Relaxed surfaces of Ba3NiNb2O9 (P-3m1)

Miller indices refer to the conventional cell with roughly a = 5.8 Å, c = 7.1 Å. A slab's termination, or an adsorbate's site, needn't be the most stable one. Unless it was free, the lattice is the bulk crystal's, which may come from another functional.

A (10-12) slab (12 Ba, 8 Nb, 4 Ni and 36 O atoms), relaxed in r2SCAN:
60
Lattice="5.7599 0 0 0 12.2307 0 0 0 27.3427" pbc="T T F"
O 2.928 10.418 7.498
Ba 0.048 5.467 8.488
O 2.928 5.63 8.476
Nb 2.928 11.85 8.599
O 1.403 0.66 8.84
O 4.452 0.66 8.841
Ba 2.928 8.282 9.288
O 0.048 7.969 9.351
Ni 0.048 2.007 9.491
O 1.473 3.498 9.797
O 4.384 3.498 9.797
Nb 2.928 4.723 10.107
O 2.928 10.914 10.239
Ba 0.048 10.917 10.405
O 1.493 6.092 10.807
O 4.363 6.092 10.807
Ba 2.928 1.46 11.309
Nb 0.048 7.554 11.263
O 0.048 1.373 11.362
O 1.461 8.829 11.656
O 4.395 8.828 11.656
O 2.928 4.04 12.234
Ba 0.048 4.145 12.228
Ni 2.928 10.2 12.275
O 1.447 11.61 12.726
O 4.408 11.61 12.726
O 0.048 6.85 13.129
Nb 0.048 0.633 13.178
Ba 2.928 6.861 13.162
O 1.488 2.059 13.671
O 4.368 2.059 13.671
Nb 2.928 3.485 14.165
Ba 0.048 9.488 14.182
O 2.928 9.499 14.214
O 1.529 4.739 14.617
O 4.327 4.739 14.617
O 0.048 0.078 15.109
Ni 0.048 6.149 15.068
Ba 2.928 12.204 15.115
O 1.516 7.52 15.686
O 4.341 7.521 15.686
Ba 0.048 2.658 16.034
O 2.928 2.745 15.981
Nb 2.928 8.794 16.08
O 1.483 10.256 16.536
O 4.373 10.257 16.536
Ba 2.928 5.432 16.938
O 0.048 5.435 17.105
Nb 0.048 11.626 17.237
O 1.504 0.62 17.547
O 4.352 0.62 17.546
Ni 2.928 2.111 17.852
O 2.928 8.379 17.992
Ba 0.048 8.066 18.055
O 1.573 3.458 18.502
O 4.283 3.458 18.502
Nb 0.048 4.499 18.744
O 0.048 10.719 18.867
Ba 2.928 10.882 18.855
O 0.048 5.931 19.846

A (11-21) slab (24 Ba, 16 Nb, 8 Ni and 72 O atoms), relaxed in r2SCAN with the first 44 atoms held:
120
Lattice="9.9764 0 0 0 15.2783 0 0 0 27.3265" pbc="T T F"
Ba 3.325 6.525 11.891
O 8.271 6.585 11.867
O 3.282 14.225 11.867
Ba 8.314 14.164 11.891
O 2.494 1.629 12.33
O 7.482 1.629 12.33
Ni 0 5.448 12.33
O 2.494 9.268 12.33
O 7.482 9.268 12.33
Ni 4.988 13.087 12.33
O 1.706 4.311 12.792
Ba 6.651 4.372 12.768
Ba 1.663 12.011 12.768
O 6.694 11.95 12.792
Nb 3.325 3.344 13.186
O 0.853 7.142 13.235
O 5.841 7.114 13.166
Nb 8.314 10.984 13.186
O 0.853 14.753 13.166
O 5.841 14.781 13.235
Ba 0 2.171 13.663
O 4.988 2.171 13.663
O 0 9.811 13.663
Ba 4.988 9.811 13.663
Nb 6.651 0.998 14.141
O 4.135 4.84 14.092
Nb 1.663 8.638 14.141
O 9.123 12.479 14.092
O 9.123 4.868 14.161
O 4.135 12.507 14.161
O 8.271 0.032 14.534
O 3.282 7.671 14.534
Ba 8.314 7.61 14.559
Ba 3.325 15.249 14.559
O 2.494 2.714 14.997
O 7.482 2.714 14.997
Ni 4.988 6.534 14.997
O 2.494 10.353 14.997
O 7.482 10.353 14.997
Ni 0 14.173 14.997
Ba 1.663 5.457 15.435
Ba 6.651 13.097 15.435
O 6.694 5.397 15.46
O 1.706 13.036 15.46
O 0.991 4.862 8.069
O 5.979 12.501 8.069
O 0.292 7.504 8.386
O 5.28 15.143 8.386
Ba 9.973 0.13 8.519
Ba 4.985 7.769 8.519
O 9.172 2.591 8.875
Nb 1.627 6.357 8.886
O 4.184 10.23 8.875
Nb 6.615 13.996 8.886
O 3.566 5.585 9.051
O 8.554 13.224 9.051
Ba 8.442 5.455 9.23
Ba 3.454 13.094 9.23
O 7.617 0.483 9.728
O 2.363 0.597 9.718
O 2.629 8.122 9.728
O 7.351 8.236 9.718
Ni 4.983 4.514 9.879
Ni 9.971 12.153 9.879
Ba 1.574 3.215 10.088
O 6.588 3.275 10.062
O 1.599 10.915 10.062
Ba 6.562 10.854 10.088
Nb 8.206 2.261 10.43
Nb 3.218 9.9 10.43
O 5.919 6.062 10.467
O 0.931 13.701 10.467
O 0.949 5.953 10.595
O 5.937 13.592 10.595
Ba 4.967 1.041 10.839
Ba 9.955 8.68 10.839
O 9.969 1.083 11.035
O 4.981 8.722 11.035
O 9.081 3.788 11.343
O 4.093 11.427 11.343
O 4.103 3.743 11.427
O 9.091 11.383 11.427
Nb 6.682 7.62 11.456
Nb 1.694 15.259 11.456
O 0.908 0.544 15.897
O 5.862 0.613 15.891
Nb 8.311 4.404 15.946
O 5.896 8.183 15.897
O 0.874 8.252 15.891
Nb 3.323 12.043 15.946
O 0.036 3.196 16.333
Ba 4.983 3.263 16.272
O 5.024 10.835 16.333
Ba 9.972 10.902 16.272
O 9.103 5.944 16.81
O 4.115 13.583 16.81
Nb 1.624 2.007 16.928
O 4.112 6.027 16.913
Nb 6.612 9.646 16.928
O 9.1 13.666 16.913
O 3.351 1.058 17.244
O 8.339 8.697 17.244
Ba 8.318 1.289 17.32
Ba 3.33 8.929 17.32
Ni 9.928 7.541 17.432
Ni 4.94 15.18 17.432
O 7.373 3.748 17.497
O 2.385 11.387 17.497
O 2.541 3.804 17.74
O 7.529 11.443 17.74
Ba 6.558 6.425 18.137
Ba 1.569 14.064 18.137
O 1.644 6.809 18.259
O 6.632 14.448 18.259
O 0.779 1.385 18.416
Nb 3.031 5.52 18.364
O 5.767 9.025 18.416
Nb 8.019 13.159 18.364
O 4.257 5.652 19.65
O 9.245 13.291 19.65

A (10-10) slab (24 Ba, 16 Nb, 8 Ni and 72 O atoms), relaxed in r2SCAN:
120
Lattice="7.0755 0 0 0 11.5197 0 0 0 35.7527" pbc="T T F"
Ba 0.024 0.152 7.931
O 0.249 9.13 8.046
O 6.849 2.715 8.179
Ni 3.178 5.868 8.426
O 2.509 7.555 8.556
O 2.347 4.276 8.67
O 2.138 1.421 8.815
Nb 1.17 2.92 9.403
Ba 4.603 2.819 9.526
Nb 1.105 8.492 9.549
O 4.956 11.439 9.53
O 4.679 5.762 9.585
Ba 4.739 8.654 9.624
O 0.028 7.206 10.348
O 0.008 1.433 10.52
O 7.037 4.357 10.483
O 0.177 10.125 10.462
O 2.448 8.821 10.955
Nb 5.868 0.026 11.199
Ba 2.39 0.096 11.237
O 2.28 2.939 11.17
Nb 5.781 5.665 11.207
Ba 2.32 5.661 11.365
O 4.74 1.387 11.991
O 4.711 4.352 12.028
O 4.784 7.183 11.97
O 4.834 10.097 12.01
Ni 3.579 8.673 12.832
Ba 0.028 2.869 12.871
Ni 3.5 2.872 12.864
O 7.028 5.788 12.877
Ba 0.006 8.662 12.909
O 0 0.009 12.966
O 2.322 1.412 13.748
O 2.286 7.17 13.688
O 2.328 10.126 13.729
O 2.294 4.374 13.759
Nb 1.273 0.002 14.543
Ba 4.71 0.01 14.528
O 4.772 2.887 14.583
Nb 1.243 5.783 14.579
Ba 4.695 5.786 14.554
O 4.776 8.644 14.588
O 0.015 1.463 15.405
O 7.071 4.354 15.38
O 0.006 7.216 15.387
O 0.014 10.08 15.396
O 2.318 0.005 16.179
Ba 2.375 2.886 16.205
Nb 5.805 2.884 16.202
O 2.312 5.795 16.165
Ba 2.381 8.664 16.216
Nb 5.81 8.664 16.225
O 4.764 1.492 17.021
O 4.763 4.294 17.014
O 4.767 7.252 17.022
O 4.765 10.061 17.024
Ba 0.015 0.015 17.866
Ni 3.531 0.016 17.872
O 0.003 2.899 17.877
Ni 3.544 5.775 17.881
Ba 7.061 5.775 17.887
O 7.072 8.659 17.876
O 2.309 1.492 18.731
O 2.311 4.302 18.729
O 2.311 7.252 18.732
O 2.313 10.054 18.739
Nb 1.266 2.904 19.528
Ba 4.695 2.904 19.537
Ba 4.7 8.646 19.547
O 4.763 0.035 19.588
O 4.758 5.765 19.574
Nb 1.27 8.643 19.551
O 7.06 7.223 20.348
O 7.069 1.456 20.366
O 7.062 4.32 20.356
O 0.004 10.114 20.372
Ba 2.38 0.026 21.199
Nb 5.833 0.023 21.174
O 2.299 2.885 21.165
Ba 2.366 5.769 21.224
Nb 5.802 5.762 21.21
O 2.303 8.646 21.17
O 4.747 4.366 22.024
O 4.754 7.172 22.005
O 4.781 10.133 21.994
O 4.79 1.41 22.065
Ba 7.07 2.903 22.843
O 0 5.769 22.787
O 0.047 0.028 22.875
Ni 3.496 2.913 22.921
Ni 3.576 8.632 22.889
Ba 7.047 8.628 22.882
O 2.242 4.337 23.743
O 2.364 10.111 23.725
O 2.291 1.423 23.783
O 2.336 7.147 23.762
Ba 4.756 11.421 24.388
Ba 4.686 5.856 24.515
Nb 1.294 11.424 24.545
Nb 1.207 5.786 24.554
O 4.795 8.699 24.582
O 4.628 3.061 24.798
O 7.068 7.193 25.233
O 6.898 4.365 25.291
O 0.038 10.117 25.27
O 7.047 1.447 25.405
Ba 2.336 2.894 26.129
O 2.397 0.002 26.167
Nb 5.97 2.732 26.204
O 2.119 5.679 26.223
Ba 2.473 8.578 26.227
Nb 5.906 8.679 26.35
O 4.938 7.181 26.938
O 4.728 10.036 27.083
O 4.566 1.795 27.197
Ni 3.898 0.108 27.327
O 0.226 8.475 27.574
O 6.827 3.37 27.706
Ba 7.052 5.912 27.822

A (11-21) slab (24 Ba, 16 Nb, 8 Ni and 72 O atoms), relaxed in r2SCAN:
120
Lattice="9.9764 0 0 0 15.2783 0 0 0 27.3265" pbc="T T F"
O 5.638 13.886 7.72
O 0.935 4.963 8.087
O 0.333 7.584 8.443
Ba 0.11 0.21 8.457
O 9.192 2.54 8.852
Nb 1.682 6.411 8.92
O 4.249 10.542 8.924
O 8.424 12.933 8.963
Nb 6.87 14.021 9.008
Ba 8.448 5.707 9.054
O 3.414 5.401 9.303
Ba 3.44 13.028 9.294
O 7.453 0.464 9.479
O 2.38 0.631 9.657
O 2.624 8.181 9.819
Ni 4.971 4.526 9.921
O 7.546 8.309 9.876
Ni 0.085 12.064 9.949
O 6.615 3.273 10.026
Ba 1.653 3.328 10.08
Ba 6.636 10.711 10.111
O 1.676 10.94 10.115
O 0.883 13.746 10.32
Nb 8.245 2.376 10.435
Nb 3.37 9.851 10.364
O 5.887 13.509 10.493
O 0.923 6.017 10.613
O 5.965 6.017 10.566
Ba 0.052 8.691 10.883
O 9.897 1.024 10.981
Ba 4.965 1.117 11.03
O 5.022 8.808 11.098
O 9.084 3.8 11.332
Nb 1.707 0 11.401
O 4.133 3.648 11.444
Nb 6.682 7.568 11.388
O 4.101 11.405 11.492
O 9.082 11.406 11.465
O 3.303 14.223 11.75
Ba 3.403 6.571 11.881
O 8.315 6.608 11.884
Ba 8.39 14.19 12.039
O 7.412 1.587 12.224
O 2.466 1.579 12.305
Ni 9.959 5.442 12.368
O 2.441 9.285 12.41
Ni 4.968 13.042 12.385
O 7.511 9.301 12.454
O 1.7 4.273 12.752
Ba 6.688 4.434 12.817
O 6.698 11.939 12.848
Ba 1.751 11.998 12.771
O 0.864 14.655 13.085
Nb 3.304 3.354 13.248
O 5.857 7.132 13.186
Nb 8.321 10.931 13.233
O 5.834 14.773 13.203
O 0.843 7.127 13.293
O 4.971 2.121 13.616
Ba 4.991 9.801 13.647
Ba 9.973 2.182 13.676
O 0.017 9.86 13.71
O 4.145 4.854 14.033
Nb 6.643 1.051 14.092
O 9.107 4.85 14.14
Nb 1.683 8.628 14.078
O 9.13 12.486 14.123
O 4.123 12.604 14.241
O 8.266 0.042 14.478
Ba 8.276 7.547 14.509
O 3.288 7.708 14.574
Ba 3.236 15.262 14.555
O 2.547 2.696 14.916
O 7.453 2.68 14.872
Ni 0.02 14.218 14.941
Ni 5.006 6.538 14.958
O 2.521 10.402 15.021
O 7.553 10.393 15.103
Ba 6.575 13.069 15.287
Ba 1.584 5.41 15.445
O 6.649 5.373 15.442
O 1.685 13.037 15.576
O 0.886 0.577 15.834
O 5.882 0.575 15.861
Nb 8.281 4.413 15.937
O 0.855 8.333 15.882
Nb 3.281 11.981 15.925
O 5.881 8.18 15.996
O 9.942 3.173 16.228
Ba 0.023 10.865 16.296
O 5.066 10.956 16.345
Ba 4.935 3.289 16.444
O 4.065 5.963 16.712
O 8.999 5.964 16.76
O 9.078 13.75 16.834
Nb 6.719 9.604 16.891
Nb 1.617 2.131 16.962
O 4.105 13.513 17.006
O 3.311 1.041 17.211
Ba 8.329 1.269 17.212
Ba 3.336 8.653 17.244
O 8.349 8.708 17.301
Ni 0.016 7.455 17.406
Ni 4.903 15.195 17.376
O 7.417 3.673 17.45
O 2.363 3.8 17.507
O 2.608 11.35 17.669
O 7.512 11.517 17.848
O 1.574 6.58 18.022
Ba 1.549 14.232 18.032
Ba 6.517 6.271 18.274
Nb 8.094 13.239 18.319
O 0.739 1.439 18.402
Nb 3.306 5.57 18.405
O 6.54 14.327 18.364
O 5.772 9.442 18.475
O 4.655 4.398 18.884
Ba 4.878 11.771 18.868
O 4.053 7.018 19.238
O 9.327 13.374 19.607

A (11-20) slab (12 Ba, 8 Nb, 4 Ni and 36 O atoms), relaxed in r2SCAN:
60
Lattice="7.0755 0 0 0 9.9764 0 0 0 27.3197" pbc="T T F"
O 4.789 4.133 7.996
O 2.311 5.958 8.055
O 0.132 2.392 8.28
Ba 2.375 3.372 9.035
Nb 5.786 3.215 9.187
O 4.674 1.589 9.337
Ba 4.715 6.426 9.334
Ba 7.062 0.075 9.39
O 0.046 5.1 9.419
O 2.237 8.407 9.375
Nb 1.374 6.575 9.467
Ni 3.476 9.964 9.648
O 6.979 7.57 10.596
O 2.227 0.952 10.713
O 4.766 9.091 10.734
O 4.77 4.117 10.753
O 2.393 5.895 10.849
O 6.989 2.458 10.978
Nb 1.237 1.72 12.211
Ba 4.688 1.732 12.213
O 2.293 3.31 12.241
Ba 7.023 4.945 12.21
O 4.795 6.679 12.203
Nb 5.848 8.295 12.18
O 0.01 9.943 12.196
Ni 3.585 4.964 12.257
Ba 2.393 8.342 12.277
O 0.04 7.455 13.533
O 2.337 0.841 13.568
O 4.774 9.112 13.559
O 0.04 2.467 13.786
O 4.774 4.124 13.761
O 2.337 5.829 13.751
Ba 2.393 3.354 15.042
O 4.796 1.691 15.117
Nb 5.848 3.307 15.14
O 0.01 4.955 15.124
Nb 1.237 6.708 15.108
Ba 4.688 6.72 15.107
O 2.293 8.298 15.079
Ba 7.023 9.934 15.11
Ni 3.585 9.953 15.063
O 6.989 7.445 16.342
O 2.394 0.906 16.47
O 4.766 4.103 16.586
O 2.227 5.94 16.606
O 4.77 9.105 16.567
O 6.979 2.582 16.723
Ni 3.476 4.976 17.672
O 0.046 0.112 17.9
Nb 1.375 1.587 17.853
O 2.238 3.419 17.944
Ba 7.064 5.064 17.929
Ba 4.716 1.438 17.986
O 4.674 6.577 17.983
Nb 5.786 8.203 18.133
Ba 2.376 8.361 18.284
O 0.132 7.381 19.04
O 2.311 0.97 19.265
O 4.789 9.121 19.324

A (01-11) slab (18 Ba, 12 Nb, 6 Ni and 54 O atoms), relaxed in r2SCAN with the first 36 atoms held:
90
Lattice="9.1235 0 0 3.6363 10.9307 0 0 0 28.0307" pbc="T T F"
Ni 0.925 2.727 11.977
O 5.487 2.727 11.977
O 6.396 5.46 11.977
Ni 2.744 8.193 11.977
O 7.305 8.193 11.977
O 8.214 10.925 11.977
Ba 7.33 0.597 12.666
O 8.164 3.354 12.664
Ba 9.148 6.062 12.666
O 9.982 8.82 12.664
O 0.945 1.164 13.381
Nb 6.469 3.918 13.386
O 1.878 3.967 13.381
O 2.763 6.629 13.381
O 3.696 9.433 13.381
Nb 8.288 9.383 13.386
Ba 3.669 1.815 14.015
O 4.578 4.547 14.015
Ba 5.487 7.28 14.015
O 6.396 10.013 14.015
O 6.393 2.465 14.649
O 7.279 5.127 14.649
Nb 2.687 5.176 14.645
O 8.211 7.931 14.649
Nb 4.505 10.642 14.645
O 9.097 10.593 14.649
O 8.297 0.275 15.367
Ba 9.132 3.032 15.364
O 10.116 5.74 15.367
Ba 10.95 8.498 15.364
O 1.851 0.902 16.054
Ni 6.413 0.902 16.054
O 2.76 3.635 16.054
O 3.669 6.367 16.054
Ni 8.231 6.367 16.054
O 4.578 9.1 16.054
O 0.431 0.138 8.205
O 9.167 4.385 8.185
O 2.583 5.453 8.26
O 10.824 9.761 8.273
Ni 4.21 4.682 8.455
Ba 1.735 2.234 8.579
Ba 3.657 7.986 8.585
Nb 8.082 0.097 9.32
O 4.488 3.06 9.267
Nb 9.988 5.566 9.346
O 5.471 5.76 9.293
O 3.631 0.366 9.393
O 6.301 8.435 9.368
Ba 8.903 9.121 9.817
O 6.382 1.009 9.916
Ba 7.244 3.623 9.938
O 8.27 6.376 9.948
O 9.06 1.606 10.441
O 10.936 7.065 10.351
Nb 4.473 1.523 10.533
Nb 6.306 7.027 10.544
O 10.208 4.328 10.69
O 12.053 9.778 10.679
O 2.807 2.133 11.303
O 4.613 7.516 11.301
Ba 5.469 10.366 11.28
Ba 3.657 4.886 11.432
Ba 5.524 4.289 16.602
O 4.533 1.546 16.747
O 6.342 6.945 16.712
Ba 7.345 9.725 16.75
O 7.23 2.279 17.337
O 9.047 7.74 17.351
Nb 2.842 2.058 17.486
Nb 4.685 7.585 17.499
O 10.178 10.341 17.599
O 8.296 4.905 17.686
O 10.015 2.769 18.08
Ba 1.898 5.379 18.07
O 2.83 8.242 18.109
Ba 3.833 10.829 18.242
O 5.584 8.703 18.647
O 2.788 0.653 18.653
Nb 8.149 3.12 18.683
O 4.621 6.053 18.741
Nb 10.049 8.563 18.713
O 3.709 3.306 18.765
Ba 5.464 0.989 19.444
Ba 7.371 6.751 19.452
Ni 4.927 4.427 19.573
O 8.11 1.687 19.848
O 6.692 4.049 19.753
O 10.014 7.009 19.758
O 8.88 9.467 19.826

A (01-12) slab (12 Ba, 8 Nb, 4 Ni and 36 O atoms), relaxed in r2SCAN:
60
Lattice="5.7599 0 0 0 12.2307 0 0 0 27.3427" pbc="T T F"
O 4.33 6.123 8.047
O 1.473 6.153 8.069
O 1.525 1.957 8.163
Ba 2.908 4.156 9.076
Nb 0.014 6.229 9.125
Ba 2.889 8.012 9.269
O 5.694 12.193 9.318
Ba 2.925 0.046 9.42
O 0.012 4.006 9.4
O 0.003 8.212 9.378
Nb 0.217 2.02 9.465
Ni 5.751 10.212 9.665
O 4.196 1.995 10.44
O 1.435 6.141 10.847
O 4.265 6.162 10.813
O 1.54 10.214 10.768
O 4.257 10.153 10.84
O 1.327 1.947 10.927
Ni 2.892 2.018 12.243
O 2.873 4.089 12.175
Ba 5.735 4.084 12.237
Nb 2.875 5.988 12.235
Ba 5.742 8.041 12.24
O 2.842 8.181 12.25
Nb 2.86 10.192 12.192
O 2.898 12.141 12.243
Ba 5.718 0.046 12.283
O 4.298 6.1 13.586
O 1.4 10.189 13.639
O 4.391 2.033 13.665
O 1.51 6.08 13.676
O 4.28 10.155 13.702
O 1.418 2.014 13.755
Ba 2.863 0.073 15.101
Nb 5.755 2.125 15.106
Ba 2.855 4.029 15.104
Ni 0.013 6.096 15.098
Ba 2.838 8.067 15.059
O 0.018 8.203 15.098
Nb 5.739 10.152 15.15
O 5.722 12.163 15.091
O 5.753 4.024 15.166
O 4.206 6.166 16.414
O 1.385 1.951 16.529
O 4.315 1.972 16.494
O 1.377 10.191 16.501
O 4.42 10.13 16.573
O 1.316 6.119 16.9
Ni 2.871 10.132 17.676
O 2.892 4.107 17.941
Nb 3.097 6.094 17.876
Ba 0.045 8.067 17.922
O 2.814 8.151 18.023
O 2.883 12.132 17.963
Ba 0.009 0.102 18.073
Nb 2.893 1.885 18.216
Ba 0.028 3.957 18.266
O 4.405 6.156 19.178
O 1.45 1.991 19.294
O 4.353 1.96 19.272
